Relaxed point defects in ScIn3Cu4Si4S16 (P-4)

Each is one defect in a periodic cell, named by the atoms that it adds and removes. Nearby atoms may have rearranged, and its site needn't be the most stable one. Unless it was free, the lattice is the bulk crystal's, which may come from another functional.

Sc in place of one Si atom (Cu8In6S32Sc3Si7, charge -1), loosely relaxed in r2SCAN:
56
Lattice="-7.9306 -7.9306 0 7.9306 -7.9306 0 0 -7.9306 9.7312" pbc="T T T"
Sc 0.003 -15.836 0.031
Cu 0.009 -12.01 0.016
Cu 0.01 -3.96 0.017
In 3.966 -3.978 0.015
S 1.991 -7.843 1.108
S -1.878 -12.052 1.349
S 1.897 -12.06 1.282
S -5.83 -8.113 1.319
S -2.076 -7.719 1.273
S 5.823 -7.698 1.266
S -1.88 -4.128 1.319
S 1.88 -3.829 1.363
Si -5.921 -9.916 2.441
Sc 1.972 -9.898 2.415
Si -1.99 -5.944 2.43
Si -2.015 -13.871 2.456
S 0.176 -17.727 3.529
S -4.103 -10.029 3.549
S -0.203 -13.992 3.573
S -3.816 -13.774 3.582
S 4.137 -13.75 3.557
S 4.125 -9.962 3.574
S -0.159 -9.827 3.593
S -0.182 -6.074 3.56
In -3.862 -15.89 4.924
Cu -0.002 -15.871 4.889
Cu -3.95 -11.886 4.894
In -0.071 -11.863 4.902
In 7.923 -11.9 4.868
Cu 4.039 -11.826 4.857
Cu -0.062 -7.974 4.899
In -3.938 -7.922 4.869
S 2.119 -12.005 6.106
S 1.881 -7.785 6.133
S 1.888 -15.662 6.192
S -5.837 -12.058 6.19
S -1.787 -16.021 6.326
S -2.139 -11.777 6.294
S 5.871 -11.785 6.252
S -1.905 -8.08 6.288
Si -5.945 -13.908 7.25
Si 2.008 -13.797 7.239
Si -1.939 -17.892 7.348
Si -2.021 -9.929 7.349
S 0.166 -21.771 8.342
S -4.097 -14.041 8.307
S 3.851 -13.925 8.307
S 0.19 -13.672 8.316
S -3.8 -17.757 8.396
S 4.09 -17.744 8.442
S -0.169 -18.005 8.504
S -0.21 -9.991 8.472
Sc -0.033 -15.776 9.598
Cu -3.969 -15.861 9.714
Cu 3.937 -15.791 9.68
In -3.998 -11.973 9.708

Si in place of one S atom (Cu8In6S31Sc2Si9, charge -2), loosely relaxed in r2SCAN:
56
Lattice="-7.9306 -7.9306 0 7.9306 -7.9306 0 0 -7.9306 9.7312" pbc="T T T"
Sc -0.005 -15.772 0.122
In 4.199 -10.887 1.033
S 1.757 -8.116 1.121
S 1.741 -11.724 1.25
S 5.727 -7.617 1.235
S -1.675 -4.351 1.232
S -1.874 -12.005 1.308
S -5.779 -8.167 1.277
S -2.057 -7.879 1.296
S 1.952 -3.856 1.375
Si -2.06 -13.803 2.438
Si -5.899 -9.929 2.438
Si 1.703 -9.911 2.391
Si -1.92 -6.068 2.411
Si 3.734 -10.135 3.416
S 0.191 -17.776 3.519
S -0.218 -13.99 3.518
S 4.167 -13.849 3.478
S -0.128 -9.788 3.529
S -3.809 -13.659 3.595
S -4.093 -10.042 3.564
S -0.134 -6.177 3.582
Cu 4.053 -11.929 4.735
In 4.032 -7.992 4.696
Cu -0.021 -15.889 4.842
In -0.003 -11.86 4.858
In -3.893 -7.952 4.878
In 0.052 -4.056 4.866
Cu -3.919 -11.838 4.986
Cu 0.049 -8.002 4.975
S 1.89 -15.69 6.149
S 2.175 -12.072 6.064
S -5.819 -12.075 6.229
S 5.851 -11.837 6.154
S 1.976 -7.769 6.184
S -1.817 -16.034 6.265
S -2.054 -11.744 6.298
S -1.857 -8.1 6.288
Si -1.967 -17.925 7.228
Si 1.994 -13.839 7.216
Si -5.815 -13.923 7.369
Si -1.997 -9.916 7.409
S 0.17 -21.826 8.333
S -3.802 -17.759 8.326
S 0.185 -13.68 8.28
S -0.202 -18.076 8.376
S 3.794 -13.974 8.352
S 4.087 -17.781 8.452
S -4.14 -13.838 8.554
S -0.21 -9.941 8.572
Sc -0.203 -15.849 9.415
Cu -0.054 -19.99 9.64
Cu -3.894 -15.816 9.618
Cu 3.757 -15.838 9.708
Cu 0.184 -11.892 9.686
In 3.985 -11.884 9.687

Si in place of one S atom (Cu8In6S31Sc2Si9, charge -1, atomic moments summing to 0.4 μB), loosely relaxed in r2SCAN:
56
Lattice="-7.9306 -7.9306 0 7.9306 -7.9306 0 0 -7.9306 9.7312" pbc="T T T"
Cu -0.088 -12.022 0.011
In -3.985 -11.891 0.026
Cu 0.029 -3.896 0.038
In 3.909 -11.888 0.064
Sc -0.037 -15.824 0.152
S 1.885 -8.095 1.075
S -2.016 -7.763 1.229
S 1.775 -11.759 1.286
S -5.804 -8.14 1.319
S 5.731 -7.682 1.324
S -1.861 -4.162 1.315
S -1.913 -12.026 1.38
S 1.877 -3.826 1.399
Si 1.964 -9.857 2.326
Si -1.948 -5.995 2.405
Si -2.08 -13.838 2.496
Si -5.917 -9.914 2.475
Si 3.949 -10.123 3.432
S 4.145 -13.855 3.487
S 0.11 -9.76 3.471
S -0.142 -6.085 3.538
S 0.178 -17.72 3.564
S -0.221 -13.995 3.55
S -3.842 -13.695 3.635
S -4.109 -10.04 3.589
Cu 4.093 -11.949 4.76
In 0.04 -11.835 4.807
In 4.01 -8.015 4.787
Cu -0.054 -15.856 4.921
Cu 0.027 -7.959 4.893
In -3.93 -7.95 4.906
In 0.007 -3.991 4.878
Cu -3.935 -11.858 4.985
S 2.196 -12.017 6.054
S 1.873 -15.641 6.203
S -5.845 -12.051 6.25
S 5.857 -11.829 6.219
S -2.027 -11.727 6.235
S -1.847 -8.077 6.243
S 1.904 -7.747 6.207
S -1.821 -16.01 6.377
Si 2.024 -13.774 7.238
Si -1.969 -17.917 7.303
Si -5.949 -13.899 7.326
Si -1.956 -9.905 7.342
S 0.229 -13.607 8.342
S 0.156 -21.794 8.436
S -0.2 -18.082 8.443
S -3.827 -17.778 8.369
S 4.138 -17.735 8.417
S -4.125 -13.978 8.434
S 3.84 -13.935 8.351
S -0.174 -9.932 8.506
Sc -0.107 -15.821 9.396
Cu -3.929 -15.897 9.71
Cu 3.871 -15.807 9.699

Si in place of one Cu atom (Cu7In6S32Sc2Si9, charge +3), loosely relaxed in r2SCAN:
56
Lattice="-7.9306 -7.9306 0 7.9306 -7.9306 0 0 -7.9306 9.7312" pbc="T T T"
Cu -0.03 -11.947 0.029
Sc -7.925 -7.927 0.001
Sc 0.002 -7.929 0.002
Cu 0.002 -3.929 0.027
In -3.966 -11.898 0.088
S 1.887 -11.861 1.328
S 2.136 -8.209 1.3
S -5.838 -8.045 1.337
S 5.841 -7.788 1.316
S -2.141 -7.627 1.278
S -1.896 -3.993 1.34
S -1.87 -12.054 1.395
S 1.865 -3.792 1.385
Si -2.014 -13.918 2.43
Si 1.926 -10.022 2.356
Si -5.917 -9.861 2.427
Si -1.931 -5.832 2.363
S 0.169 -17.682 3.516
S -0.169 -14.033 3.521
S -3.855 -13.774 3.515
S -4.082 -10.019 3.518
S 0.15 -9.789 3.48
S -0.158 -6.072 3.489
S 4.115 -13.668 3.627
S 3.808 -10.117 3.622
In -7.781 -11.892 4.712
In -0.136 -11.895 4.719
Cu -0.002 -7.932 4.838
Cu -0.004 -15.857 4.887
Cu -3.959 -11.895 4.877
Si 3.972 -11.891 4.866
In -3.952 -15.717 5.01
In -3.957 -8.078 5.01
S 2.192 -12.052 6.101
S 5.753 -11.751 6.102
S -1.844 -16.007 6.245
S 1.86 -15.699 6.224
S -5.838 -12.023 6.204
S -2.078 -11.792 6.211
S -1.817 -8.097 6.206
S 1.83 -7.766 6.192
Si -5.992 -13.858 7.296
Si -1.933 -9.943 7.295
Si -2.085 -17.79 7.361
Si 2.095 -13.935 7.366
S 4.135 -17.733 8.331
S -4.131 -13.998 8.336
S 0.127 -21.708 8.39
S -0.287 -18.002 8.443
S -3.923 -17.76 8.386
S 3.932 -13.975 8.393
S 0.292 -13.728 8.438
S -0.13 -10.021 8.405
In -3.968 -11.898 9.641
Cu -4.013 -15.853 9.697
Cu 3.995 -15.883 9.701

Si in place of one Cu atom (Cu7In6S32Sc2Si9, charge +2, atomic moments summing to 0.6 μB), relaxed in r2SCAN:
56
Lattice="-7.9306 -7.9306 0 7.9306 -7.9306 0 0 -7.9306 9.7312" pbc="T T T"
Sc 0.005 -15.856 0.043
Cu -0.013 -11.903 0.048
In 3.96 -11.898 0.008
In -3.973 -11.902 0.066
Cu -0.035 -3.963 0.06
S 2.045 -8.102 1.207
S -2.056 -7.721 1.21
S -5.82 -8.107 1.331
S 5.824 -7.74 1.313
S -1.872 -12.024 1.382
S 1.88 -11.744 1.393
S -1.902 -4.091 1.421
S 1.855 -3.835 1.374
Si -2.016 -13.876 2.437
Si -5.921 -9.917 2.435
Si 1.927 -9.859 2.378
Si -1.941 -5.979 2.394
S 0.179 -17.71 3.538
S -0.179 -14.013 3.533
S -3.856 -13.711 3.513
S -4.086 -10.101 3.516
S 0.127 -9.74 3.497
S -0.146 -6.1 3.519
S 4.151 -13.971 3.614
S 3.759 -9.819 3.588
Si 4.016 -11.91 4.611
In -0.068 -11.863 4.739
In 0.087 -3.985 4.768
Cu -0.006 -15.857 4.891
Cu -3.947 -11.906 4.935
Cu -0.009 -7.925 4.899
In -3.993 -15.647 4.999
In -3.938 -8.175 5.007
S 2.248 -12.075 5.998
S 5.738 -11.754 6.07
S -1.868 -16.006 6.237
S 1.869 -15.711 6.231
S -5.846 -12.03 6.22
S -2.047 -11.787 6.218
S -1.827 -8.116 6.268
S 1.828 -7.747 6.256
Si -2.093 -17.825 7.306
Si 2.111 -13.893 7.293
Si -5.992 -13.843 7.345
Si -1.927 -9.961 7.339
S 0.294 -13.663 8.349
S -0.282 -18.026 8.377
S -3.916 -17.768 8.37
S 4.147 -17.759 8.387
S -4.137 -13.976 8.398
S 3.928 -13.965 8.366
S 0.14 -21.697 8.458
S -0.14 -10.03 8.472
Sc -0.004 -15.837 9.546
Cu -3.987 -15.874 9.705
Cu 3.98 -15.856 9.699

Si in place of one Sc atom (Cu8In6S32ScSi9, charge +1), relaxed in r2SCAN:
56
Lattice="-7.9306 -7.9306 0 7.9306 -7.9306 0 0 -7.9306 9.7312" pbc="T T T"
Cu 0.012 -11.971 0.032
In -3.968 -11.904 0.049
Cu -0.029 -3.889 0.026
S -6.085 -8.135 1.144
S -2.119 -7.722 1.24
S 6.087 -7.735 1.152
S 1.906 -11.756 1.324
S 2.134 -8.109 1.255
S -1.907 -4.084 1.335
S -1.845 -12.028 1.364
S 1.838 -3.839 1.36
Si -1.865 -13.855 2.431
Si -6.067 -9.938 2.425
Si 2.03 -9.903 2.395
Si -2.031 -5.94 2.398
S -3.708 -13.816 3.503
S 4.066 -13.751 3.488
S -4.225 -9.978 3.506
S 3.852 -10.034 3.501
S 0.185 -9.789 3.47
S -0.19 -6.07 3.48
S 0.082 -17.739 3.558
S -0.077 -13.986 3.557
Cu -0.01 -7.933 4.827
In -3.918 -15.901 4.867
Cu -0.005 -15.857 4.901
In 3.931 -15.815 4.862
Cu -3.966 -11.895 4.867
In 0.044 -11.852 4.859
Cu 3.971 -11.895 4.857
In -0.04 -4.007 4.867
S 1.859 -15.667 6.24
S -5.877 -12.155 6.225
S 2.118 -12.007 6.214
S 5.819 -11.803 6.225
S -2.043 -11.635 6.218
S -1.872 -8.004 6.176
S 1.873 -7.838 6.159
S -1.854 -16.051 6.256
Si -1.985 -17.903 7.324
Si -5.921 -13.995 7.308
Si 1.987 -13.825 7.323
Si -2.003 -9.794 7.301
S -3.833 -17.777 8.398
S 4.093 -17.707 8.358
S -4.093 -14.021 8.375
S 3.832 -13.96 8.402
S -0.197 -18.002 8.471
S 0.191 -13.721 8.459
S 0.192 -21.941 8.577
S -0.189 -9.789 8.569
Cu -4.038 -15.888 9.703
Sc 0.008 -15.858 9.708
Cu 4.061 -15.85 9.709
In -3.964 -11.893 9.685
Si -0.002 -7.934 9.718

Si in place of one In atom (Cu8In5S32Sc2Si9, charge +1), relaxed in r2SCAN:
56
Lattice="-7.9306 -7.9306 0 7.9306 -7.9306 0 0 -7.9306 9.7312" pbc="T T T"
Sc -0.007 -7.934 0.105
S 2.117 -11.71 1.149
S -2.138 -4.16 1.141
S -5.917 -8.103 1.236
S 5.901 -7.726 1.217
S -1.841 -12.017 1.311
S 2.157 -8.085 1.309
S -2.174 -7.759 1.296
S 1.829 -3.83 1.299
Si -1.958 -13.867 2.376
Si -5.993 -9.912 2.368
Si 2.15 -9.884 2.408
Si -2.163 -5.971 2.412
S -3.805 -13.769 3.445
S -4.155 -10.014 3.449
S 0.103 -17.722 3.457
S -0.125 -14.003 3.468
S 3.99 -13.761 3.548
S 0.293 -9.838 3.467
S -0.302 -6.021 3.469
S 3.92 -10.023 3.555
Cu -0.014 -15.863 4.84
Cu -3.963 -11.889 4.766
In 0.036 -11.935 4.831
In 7.886 -11.855 4.829
In -4.01 -7.966 4.848
Cu -0.004 -7.93 4.841
In -3.929 -15.817 4.852
Cu 3.969 -11.893 4.894
S -5.829 -11.942 6.106
S -2.106 -11.866 6.118
S -1.861 -15.975 6.22
S 1.849 -15.741 6.205
S 2.097 -12.081 6.214
S 5.834 -11.726 6.222
S -1.912 -8.231 6.207
S 1.9 -7.634 6.205
Si -1.995 -17.814 7.305
Si 1.981 -13.912 7.304
Si -5.98 -13.703 7.263
Si -1.966 -10.091 7.264
S 0.154 -21.63 8.365
S -0.196 -17.883 8.448
S -3.85 -17.711 8.361
S 3.83 -14.022 8.37
S 0.182 -13.846 8.448
S -0.173 -10.096 8.373
S 4.156 -18 8.539
S -4.172 -13.727 8.535
Sc -0.005 -7.929 9.574
Cu 0.044 -19.791 9.707
Cu 3.991 -15.906 9.704
Cu -4.018 -15.84 9.707
Si -3.979 -11.898 9.71
Cu -0.067 -11.934 9.704
In 3.96 -11.898 9.708

In in place of one S atom (Cu8In7S31Sc2Si8, charge +1), loosely relaxed in r2SCAN:
56
Lattice="-7.9306 -7.9306 0 7.9306 -7.9306 0 0 -7.9306 9.7312" pbc="T T T"
Cu -0.143 -12.262 0.024
Cu -3.97 -7.979 0.014
In -4.028 -11.892 0.119
Cu -0.051 -3.758 0.121
Sc -0.078 -15.848 0.162
S 1.857 -8.158 0.978
S 1.811 -11.925 1.174
S -2.04 -7.591 1.173
S -5.844 -8.103 1.329
S -1.929 -12.152 1.428
S 5.629 -7.823 1.39
S -2.02 -3.921 1.4
S 1.817 -3.798 1.462
Si 1.972 -9.997 2.063
Si -2.008 -5.873 2.403
Si -5.94 -9.87 2.496
Si -2.136 -13.93 2.572
In 4.421 -9.85 3.039
S 4.043 -13.784 3.437
S 0.3 -9.816 3.411
S -0.192 -6.015 3.491
S 0.172 -17.667 3.634
S -0.258 -14.081 3.589
S -4.131 -10.009 3.608
S -3.886 -13.782 3.723
In 0.023 -11.879 4.758
Cu 0.058 -7.966 4.754
In 3.975 -15.836 4.912
In -7.849 -11.902 4.879
Cu -0.036 -15.857 5.047
Cu 4.053 -12.241 5.014
Cu -3.953 -11.852 4.961
In -3.677 -15.88 5.148
S 2.132 -11.909 6.122
S 5.862 -11.685 6.115
S -1.797 -8.07 6.117
S 1.916 -7.828 6.118
S -2.017 -11.719 6.19
S 1.892 -15.564 6.273
S -5.837 -12.078 6.282
S -1.636 -15.957 6.698
Si -5.976 -13.977 7.261
Si 2.023 -13.694 7.305
Si -1.931 -9.872 7.258
Si -1.939 -17.943 7.449
S 0.098 -21.91 8.321
S 4.143 -17.691 8.309
S -3.835 -17.797 8.427
S -4.144 -14.067 8.357
S 3.874 -13.876 8.356
S 0.266 -13.52 8.463
S -0.168 -9.898 8.454
S -0.218 -18.217 8.594
Sc -0.166 -15.821 9.278
In -4.05 -11.91 9.536
Cu 3.842 -15.785 9.626

In in place of one S atom (Cu8In7S31Sc2Si8, charge +3), loosely relaxed in r2SCAN:
56
Lattice="-7.9306 -7.9306 0 7.9306 -7.9306 0 0 -7.9306 9.7312" pbc="T T T"
In -3.922 -11.797 0.038
Cu -0.006 -3.942 0.034
In 4.049 -11.857 0.064
Cu -3.971 -7.987 0.102
S 1.843 -11.586 1.209
S -5.855 -8.165 1.34
S -1.994 -7.813 1.299
S 1.9 -3.857 1.346
S -1.856 -12.025 1.377
S 5.901 -7.802 1.362
In 1.972 -7.197 1.354
S -1.825 -4.124 1.402
Si -1.972 -13.883 2.42
Si -1.981 -6.001 2.411
Si -5.91 -9.956 2.489
Si 2.007 -10.065 2.617
S -0.161 -13.994 3.542
S -3.87 -13.798 3.467
S 4.121 -13.8 3.5
S -4.073 -10.056 3.541
S -0.101 -6.131 3.489
S 0.189 -17.792 3.565
S 3.859 -10.048 3.579
S 0.18 -9.794 3.579
Cu 0.098 -15.872 4.839
Cu -3.951 -11.928 4.847
In -7.85 -11.967 4.886
Cu 3.963 -11.983 4.897
In -0.008 -11.937 4.926
In -3.951 -7.953 4.866
Cu 0.009 -7.932 4.923
In 3.907 -7.903 4.897
S -1.846 -16.157 6.102
S 1.897 -15.748 6.247
S -5.759 -12.067 6.231
S 5.859 -11.926 6.182
S -2.112 -11.804 6.216
S -1.861 -8.1 6.233
S 2.092 -12.094 6.261
S 1.873 -7.785 6.281
Si -1.976 -18.033 7.232
Si -5.889 -13.87 7.338
Si 2.035 -13.934 7.331
Si -1.984 -9.953 7.291
S -3.825 -17.726 8.298
S 4.088 -17.755 8.369
S 3.87 -13.931 8.446
S -0.186 -10.063 8.415
S 0.306 -21.658 8.54
S -0.308 -17.738 8.467
S -4.014 -14.014 8.479
Sc -1.51 -15.462 8.62
S 0.457 -13.931 8.818
Cu 4.356 -15.814 9.495
Cu -0.09 -19.677 9.689
Sc 0.035 -7.963 9.705

In in place of one S atom (Cu8In7S31Sc2Si8, charge +5), relaxed in r2SCAN:
56
Lattice="-7.9306 -7.9306 0 7.9306 -7.9306 0 0 -7.9306 9.7312" pbc="T T T"
In -3.706 -11.649 0.017
In -3.851 -3.925 0.053
Cu -4.068 -7.831 0.201
S 1.91 -3.487 1.077
S 1.9 -11.782 1.27
S 6.022 -7.806 1.336
S -5.926 -8 1.434
S -2.063 -7.882 1.36
S -1.808 -4.115 1.432
S -1.76 -11.964 1.459
In 1.865 -5.992 1.477
Si -1.921 -13.886 2.374
Si -1.983 -6.029 2.364
Si -5.952 -9.8 2.553
Si 2.168 -10.625 2.957
S -3.927 -13.826 3.357
S 4.072 -9.97 3.449
S -0.016 -6.182 3.425
S -4.103 -10.014 3.538
S 0.132 -17.782 3.581
S -0.213 -14.016 3.627
S 4.213 -13.786 3.567
S 0.373 -9.916 3.705
Cu -3.998 -11.971 4.744
Cu 3.826 -11.825 4.785
Cu 0.134 -15.886 4.902
In 3.948 -15.863 4.901
In -7.858 -11.952 4.916
Cu 0.02 -7.946 4.916
In 3.89 -7.914 4.915
In -0.034 -12.005 5.069
S -1.835 -16.133 6.089
S 5.803 -11.921 6.136
S -5.753 -12.058 6.197
S -2.201 -11.836 6.171
S -1.868 -8.106 6.192
S 1.872 -7.793 6.291
S 1.907 -15.775 6.351
S 2.118 -12.134 6.361
Si -1.928 -18.034 7.182
Si -2.032 -9.972 7.232
Si -5.878 -13.856 7.319
Si 1.977 -13.967 7.447
S 4.066 -17.766 8.333
S -3.756 -17.632 8.276
S -0.194 -10.077 8.274
S -0.264 -17.772 8.427
S 0.306 -21.632 8.494
S -4.004 -14.001 8.452
Sc -1.598 -15.572 8.673
S 0.308 -13.906 8.858
S 3.577 -14.003 8.953
Cu 4.598 -15.899 9.403
Sc 0.087 -7.976 9.592
Cu -0.064 -19.688 9.681
Cu -0.146 -11.817 9.665

In in place of one S atom (Cu8In7S31Sc2Si8, charge -1), loosely relaxed in r2SCAN:
56
Lattice="-7.9306 -7.9306 0 7.9306 -7.9306 0 0 -7.9306 9.7312" pbc="T T T"
In -3.978 -11.896 0.067
Cu -0.013 -12.125 0.19
Sc -0.114 -15.8 0.252
S 1.777 -8.039 0.889
S -1.82 -4.249 1.091
S -1.976 -7.814 1.158
S -5.817 -8.127 1.295
S -1.926 -12.125 1.433
S 1.872 -11.72 1.384
S 5.597 -7.779 1.444
S 1.873 -3.81 1.415
Si 2.045 -9.685 2.283
Si -1.907 -6.022 2.275
Si -5.906 -9.887 2.466
Si -2.194 -13.884 2.602
In 4.606 -10.171 3.209
S 4.168 -13.865 3.354
S 0.131 -9.727 3.408
S -0.135 -6.07 3.463
S 0.187 -17.695 3.574
S -0.31 -14.048 3.621
S -4.098 -10.035 3.573
S -3.961 -13.672 3.684
In 0.05 -11.802 4.727
In -3.897 -7.93 4.838
Cu -0.014 -7.943 4.823
In 0.037 -4 4.835
Cu 4.25 -12.241 4.882
In 3.991 -8.024 4.945
Cu -0.052 -15.889 5.008
Cu -3.947 -11.832 5.012
S 2.263 -11.953 5.933
S 1.942 -15.583 6.162
S -2 -11.662 6.2
S -1.853 -8.012 6.214
S 1.786 -7.748 6.23
S -5.877 -12.051 6.28
S 5.946 -11.835 6.267
S -1.615 -15.993 6.683
Si 2.101 -13.699 7.166
Si -6.022 -13.918 7.336
Si -1.956 -9.845 7.313
Si -1.885 -17.959 7.434
S 0.307 -13.482 8.229
S 3.887 -13.892 8.322
S -3.814 -17.813 8.374
S 4.131 -17.708 8.376
S -4.17 -14.011 8.394
S 0.116 -21.806 8.509
S -0.181 -9.826 8.496
S -0.18 -18.193 8.625
Sc -0.197 -15.78 9.125
In 3.867 -19.832 9.692
Cu -3.926 -15.905 9.696
Cu 3.828 -15.772 9.66
Cu 0.138 -11.73 9.683

In in place of one S atom (Cu8In7S31Sc2Si8, charge -3), loosely relaxed in r2SCAN:
56
Lattice="-7.9306 -7.9306 0 7.9306 -7.9306 0 0 -7.9306 9.7312" pbc="T T T"
Sc 0.056 -15.842 0.111
In 4.015 -11.832 0.068
Cu -3.948 -8.106 0.086
Cu 0.046 -3.589 0.223
S 1.98 -8.188 1.112
S -1.931 -7.675 1.118
S -1.907 -12.049 1.238
S 5.78 -7.701 1.199
S 1.868 -11.811 1.31
S -5.808 -8.099 1.431
S -1.837 -4.017 1.396
S 1.878 -3.74 1.546
Si -2.121 -13.829 2.345
Si 1.965 -9.921 2.329
Si -1.941 -5.953 2.371
Si -5.84 -9.858 2.637
S -0.259 -13.98 3.419
S -3.907 -13.759 3.42
S 4.175 -13.816 3.365
S 0.133 -9.778 3.419
S 3.747 -10.02 3.454
S -0.108 -6.044 3.5
S 0.179 -17.704 3.657
S -4.068 -9.923 3.721
In -0.019 -11.864 4.741
Cu 4.075 -11.94 4.687
In -3.296 -15.924 4.82
Cu -0.374 -15.772 4.812
Cu -3.906 -11.929 4.83
Cu 0.273 -7.937 4.821
In 7.87 -11.933 4.939
In 3.758 -15.627 5.362
S 2.089 -12.228 5.971
S -1.638 -8.183 6.073
S 2.182 -7.759 6.056
S -5.802 -12.09 6.188
S -2.016 -11.773 6.217
S 5.764 -11.821 6.194
S 0.963 -15.737 6.702
In -1.888 -14.922 7.127
Si -5.918 -13.951 7.216
Si -1.836 -9.871 7.247
Si -2.032 -17.8 7.288
Si 1.8 -13.862 7.315
S 0.158 -21.882 8.287
S 4.221 -17.748 8.316
S 3.739 -14.023 8.255
S -3.939 -17.836 8.4
S -0.054 -9.908 8.428
S -0.304 -18.233 8.512
S -4.284 -14.004 8.61
S 0.348 -13.439 8.792
Sc 0.016 -15.907 9.253
Cu 3.89 -15.862 9.621
Cu 0.025 -20.121 9.716
In 3.834 -11.963 9.727

In in place of one S atom (Cu8In7S31Sc2Si8, charge +4, atomic moments summing to 0.8 μB), relaxed in r2SCAN:
56
Lattice="-7.9306 -7.9306 0 7.9306 -7.9306 0 0 -7.9306 9.7312" pbc="T T T"
In -3.843 -11.734 0.014
In 4.064 -11.863 0.085
Cu -3.984 -7.9 0.171
S 1.877 -11.761 1.283
S -1.996 -7.836 1.348
S 5.906 -7.751 1.343
S 1.919 -3.762 1.259
S -1.829 -11.982 1.421
S -5.873 -8.107 1.38
In 1.967 -6.653 1.391
S -1.794 -4.135 1.41
Si -1.949 -13.859 2.429
Si -1.97 -6.01 2.421
Si -5.917 -9.907 2.503
Si 2.153 -10.586 2.959
S 4.058 -9.913 3.418
S -3.841 -13.774 3.512
S 4.154 -13.767 3.527
S -4.075 -10.02 3.541
S -0.088 -6.149 3.522
S 0.176 -17.79 3.563
S -0.164 -13.985 3.582
S 0.356 -9.848 3.682
Cu 3.822 -11.78 4.741
Cu 0.111 -15.872 4.846
Cu -4.01 -11.907 4.833
In -4.013 -15.818 4.943
In 3.975 -15.845 4.871
In 0.037 -4.029 4.897
In -0.103 -11.963 5.009
Cu 0.017 -7.924 4.976
S -1.818 -16.137 6.109
S 5.775 -11.894 6.128
S -5.803 -12.055 6.241
S 2.073 -12.056 6.231
S -2.204 -11.79 6.249
S -1.877 -8.096 6.236
S 1.909 -15.721 6.258
S 1.89 -7.787 6.318
Si -1.96 -18.031 7.212
Si 2.037 -13.893 7.317
Si -2.048 -9.928 7.317
Si -5.885 -13.857 7.364
S -3.776 -17.653 8.314
S -0.268 -17.784 8.433
S 4.042 -17.734 8.415
S 3.864 -13.877 8.444
S -0.226 -10.049 8.397
S 0.292 -21.653 8.535
S -3.999 -14.003 8.474
Sc -1.498 -15.536 8.664
S 0.355 -13.846 8.677
Cu 4.353 -15.766 9.476
Cu -0.087 -19.695 9.694
Cu -0.007 -11.857 9.729
Sc 0.039 -7.953 9.7

In in place of one S atom (Cu8In7S31Sc2Si8, charge +2, atomic moments summing to 0.6 μB), relaxed in r2SCAN:
56
Lattice="-7.9306 -7.9306 0 7.9306 -7.9306 0 0 -7.9306 9.7312" pbc="T T T"
In -3.936 -11.841 0.03
Cu -0.004 -3.948 0.028
In 3.982 -11.855 0.115
Cu -3.97 -7.985 0.099
S 1.837 -11.649 1.314
S -5.854 -8.143 1.345
S -1.993 -7.809 1.298
S 1.897 -3.829 1.346
S -1.859 -12.049 1.362
S 5.895 -7.799 1.356
In 2.067 -7.212 1.372
S -1.833 -4.139 1.386
Si -1.972 -13.89 2.435
Si -1.972 -6.003 2.415
Si -5.907 -9.942 2.483
Si 1.964 -9.875 2.507
S -3.849 -13.805 3.51
S 4.141 -13.802 3.52
S -4.071 -10.054 3.544
S -0.099 -6.147 3.499
S 0.189 -17.794 3.559
S -0.175 -14.009 3.566
S 3.801 -10.072 3.596
S 0.118 -9.81 3.573
Cu 0.082 -15.891 4.852
In -7.849 -11.976 4.87
Cu 3.967 -11.976 4.9
Cu -3.936 -11.919 4.864
In -0.002 -11.904 4.89
In -3.935 -7.955 4.871
Cu -0.001 -7.966 4.926
In 3.908 -7.967 4.875
S -1.853 -16.169 6.118
S 1.901 -15.748 6.23
S -5.762 -12.067 6.226
S 2.085 -12.087 6.234
S 5.877 -11.923 6.187
S -2.098 -11.811 6.234
S -1.863 -8.109 6.257
S 1.875 -7.781 6.273
Si -1.968 -18.041 7.253
Si -5.883 -13.873 7.331
Si 2.028 -13.919 7.297
Si -1.989 -9.967 7.307
S -3.82 -17.742 8.317
S 4.091 -17.758 8.394
S 3.896 -13.92 8.357
S -0.187 -10.051 8.43
S 0.311 -21.653 8.532
S -0.299 -17.743 8.486
S -4.018 -14.007 8.481
Sc -1.491 -15.459 8.62
S 0.419 -13.894 8.727
Cu 4.368 -15.782 9.469
Cu -0.041 -19.68 9.718
Sc 0.034 -7.947 9.707

In in place of one Cu atom (Cu7In7S32Sc2Si8, charge +2), relaxed in r2SCAN:
56
Lattice="-7.9306 -7.9306 0 7.9306 -7.9306 0 0 -7.9306 9.7312" pbc="T T T"
In -3.964 -11.9 0.043
Cu 0.002 -11.918 0.043
Sc -7.926 -7.931 0.002
Cu -0.022 -3.951 0.04
S -5.83 -8.109 1.291
S 2.106 -8.091 1.281
S -2.102 -7.75 1.262
S 5.832 -7.734 1.275
S -1.871 -12.024 1.368
S 1.903 -11.76 1.364
S -1.902 -4.086 1.374
S 1.87 -3.823 1.355
Si -2.01 -13.881 2.414
Si -5.925 -9.902 2.413
Si 1.966 -9.893 2.369
Si -1.968 -5.958 2.365
S 4.06 -13.926 3.446
S 0.161 -17.714 3.494
S -0.17 -14.008 3.502
S -3.837 -13.744 3.514
S -4.101 -10.047 3.518
S 3.866 -9.858 3.456
S 0.181 -9.761 3.51
S -0.188 -6.097 3.514
In -7.783 -11.906 4.749
Cu -0.007 -15.862 4.843
In -0.14 -11.883 4.751
Cu -3.959 -11.894 4.872
In 3.974 -11.895 4.864
Cu -0.004 -7.929 4.886
In -3.946 -15.715 4.978
In -3.972 -8.069 4.97
S -1.825 -16.048 6.22
S 1.833 -15.673 6.2
S -5.81 -12.037 6.209
S -2.109 -11.772 6.213
S -1.849 -8.096 6.228
S 1.854 -7.767 6.218
S 1.935 -11.997 6.268
S 6.009 -11.807 6.274
Si -5.955 -13.861 7.312
Si -1.973 -9.939 7.313
Si -1.958 -17.834 7.363
Si 1.968 -13.896 7.353
S 0.186 -21.701 8.44
S -3.831 -17.771 8.352
S 4.101 -17.736 8.358
S -4.103 -13.993 8.367
S 3.835 -13.962 8.356
S 0.172 -13.758 8.449
S -0.183 -10.027 8.444
S -0.16 -17.971 8.457
Cu -3.984 -15.877 9.685
Sc 0.006 -15.86 9.727
Cu 3.973 -15.854 9.685
In -3.965 -11.895 9.684
